Relaxed structures: C2/m Al2O3(100) on I41/a BaWO4(001)

2 cells of Al2O3(100) on 1 of BaWO4(001), with [010] along [100]; the film is strained by +0.0% and −3.4% in the plane and +1.7% along its normal. The learned potential PET-MAD placed the film on the substrate, for up to three pairs of terminations. DFT then relaxed up to 6 Å on each side of the interface, with the rest of the substrate held and the rest of the film rigid, and the same atoms of each slab alone.

The interface (32 Al, 6 Ba, 72 O and 6 W atoms), relaxed in r2SCAN+rVV10:
116
Lattice="5.609 0 0 0 5.609 0 0 0 53.76" pbc="T T F"
O 4.385 2.014 6.566
O 1.208 3.602 6.566
Ba 2.805 5.607 7.486
W 5.605 2.802 7.571
O 0.81 1.493 8.505
O 4.795 4.106 8.516
O 3.533 1.507 9.642
O 2.076 4.098 9.64
Ba 0.001 0 10.628
W 2.805 2.803 10.63
O 1.509 2.088 11.627
O 4.1 3.521 11.627
O 4.1 0.717 12.767
O 1.509 4.892 12.767
W 2.804 0 13.767
Ba 0 2.804 13.767
O 2.088 1.295 14.767
O 3.521 4.314 14.767
O 4.892 1.295 15.908
O 0.717 4.314 15.908
W 0 0 16.907
Ba 2.804 2.804 16.907
O 1.295 0.717 17.907
O 4.314 4.892 17.907
O 4.314 2.088 19.048
O 1.295 3.521 19.048
W 5.608 2.8 20.048
Ba 2.838 0.015 20.073
O 0.589 1.441 21.031
O 5.102 4.15 21.114
O 3.135 2.246 21.546
O 2.808 4.862 22.776
W 3.065 3.097 23.071
Ba 0.172 0.142 23.379
O 1.655 2.444 23.934
O 4.564 2.625 23.933
O 0.311 3.879 25.835
O 3.1 3.86 25.775
O 0.297 1.255 25.872
O 3.121 1.301 25.878
Al 1.701 2.561 25.949
Al 4.516 2.583 25.947
Al 3.109 5.369 26.734
Al 0.306 5.353 26.825
O 1.705 2.602 27.832
O 4.516 2.609 27.832
O 1.729 5.338 27.799
O 4.491 5.331 27.797
Al 0.306 2.571 28.867
Al 3.111 2.57 28.859
O 0.305 1.03 29.699
O 3.111 1.04 29.715
Al 1.714 5.445 29.662
Al 4.507 5.444 29.661
O 0.307 4.087 29.825
O 3.11 4.083 29.829
O 1.708 5.271 31.607
O 4.513 5.271 31.607
O 1.709 2.717 31.742
O 4.513 2.717 31.742
Al 0.307 3.915 31.789
Al 3.111 3.915 31.789
Al 1.708 1.173 32.565
Al 4.512 1.173 32.565
O 0.305 1.121 33.59
O 3.11 1.121 33.59
O 0.306 4.043 33.655
O 3.111 4.043 33.655
Al 1.708 3.992 34.681
Al 4.513 3.992 34.681
Al 0.305 1.25 35.457
Al 3.11 1.25 35.457
O 1.708 2.447 35.503
O 4.512 2.447 35.503
O 1.708 5.504 35.638
O 4.513 5.504 35.638
O 0.306 1.087 37.405
O 3.11 1.087 37.405
O 0.306 4.141 37.541
O 3.111 4.141 37.541
Al 1.709 5.34 37.587
Al 4.513 5.34 37.587
Al 0.305 2.597 38.364
Al 3.11 2.597 38.364
O 1.707 2.546 39.389
O 4.512 2.546 39.389
O 1.708 5.468 39.454
O 4.513 5.468 39.454
Al 0.306 5.417 40.48
Al 3.111 5.417 40.48
Al 1.708 2.675 41.255
Al 4.512 2.675 41.255
O 0.306 3.872 41.302
O 3.11 3.872 41.302
O 0.306 1.32 41.437
O 3.11 1.32 41.437
O 1.708 2.508 43.2
O 4.512 2.508 43.2
O 1.708 5.585 43.305
O 4.513 5.585 43.305
Al 0.306 1.165 43.407
Al 3.111 1.165 43.407
Al 1.708 4.04 44.104
Al 4.512 4.04 44.104
O 0.306 4.001 45.116
O 3.11 4.001 45.116
O 0.307 1.253 45.294
O 3.111 1.253 45.294
Al 1.709 1.236 46.351
Al 4.514 1.236 46.351
Al 0.305 4.03 46.937
Al 3.11 4.03 46.937
O 1.706 2.805 47.206
O 4.511 2.805 47.206
O 1.708 5.263 47.181
O 4.512 5.263 47.181

The strained slab of C2/m Al2O3(100) alone (32 Al and 48 O atoms), relaxed in r2SCAN+rVV10:
80
Lattice="5.609 0 0 0 5.609 0 0 0 34.56" pbc="T T F"
O 0.31 1.324 6.619
O 3.115 1.324 6.618
O 0.31 3.787 6.592
O 3.115 3.787 6.592
Al 1.712 2.559 6.857
Al 4.517 2.559 6.856
Al 0.31 5.353 7.447
Al 3.115 5.353 7.447
O 1.712 5.336 8.502
O 4.517 5.336 8.502
O 1.712 2.588 8.677
O 4.517 2.588 8.677
Al 0.31 2.55 9.689
Al 3.115 2.55 9.689
Al 1.712 5.425 10.39
Al 4.517 5.425 10.39
O 0.31 1.004 10.48
O 3.115 1.004 10.48
O 0.31 4.083 10.592
O 3.115 4.083 10.592
O 1.714 5.27 12.364
O 4.518 5.27 12.364
O 1.714 2.715 12.499
O 4.519 2.715 12.499
Al 0.312 3.914 12.546
Al 3.116 3.914 12.546
Al 1.713 1.171 13.322
Al 4.517 1.171 13.322
O 0.31 1.119 14.348
O 3.115 1.119 14.348
O 0.311 4.041 14.412
O 3.116 4.041 14.412
Al 1.714 3.99 15.438
Al 4.518 3.99 15.438
Al 0.311 1.248 16.214
Al 3.115 1.248 16.214
O 1.713 2.446 16.261
O 4.518 2.446 16.261
O 1.713 5.502 16.396
O 4.518 5.502 16.396
O 0.311 1.086 18.163
O 3.116 1.086 18.163
O 0.312 4.14 18.298
O 3.116 4.14 18.298
Al 1.714 5.339 18.345
Al 4.519 5.339 18.345
Al 0.311 2.596 19.121
Al 3.115 2.596 19.121
O 1.713 2.544 20.146
O 4.517 2.544 20.146
O 1.714 5.466 20.211
O 4.518 5.466 20.211
Al 0.311 5.415 21.237
Al 3.116 5.415 21.237
Al 1.713 2.673 22.013
Al 4.517 2.673 22.013
O 0.311 3.871 22.06
O 3.115 3.871 22.06
O 0.311 1.318 22.194
O 3.115 1.318 22.194
O 1.713 2.506 23.957
O 4.518 2.506 23.957
O 1.714 5.584 24.063
O 4.518 5.584 24.063
Al 0.311 1.163 24.165
Al 3.116 1.163 24.165
Al 1.713 4.038 24.861
Al 4.518 4.038 24.861
O 0.311 4 25.873
O 3.115 4 25.873
O 0.312 1.251 26.052
O 3.117 1.251 26.052
Al 1.714 1.234 27.108
Al 4.519 1.234 27.108
Al 0.311 4.029 27.695
Al 3.115 4.029 27.695
O 1.713 5.262 27.939
O 4.517 5.262 27.939
O 1.712 2.803 27.964
O 4.516 2.803 27.964
